Relaxed crystal structures

TiV(BO3)2 (R-3), relaxed in HSE06:
{"group": "R-3", "cell": {"a": 4.67, "c": 14.738}, "sites": [["Ti", "3a", 0, 0, 0], ["V", "3b", 0, 0, 0.5], ["B", "6c", 0, 0, 0.2552], ["O", "18f", 0.3045, 0.0219, 0.2548]]}
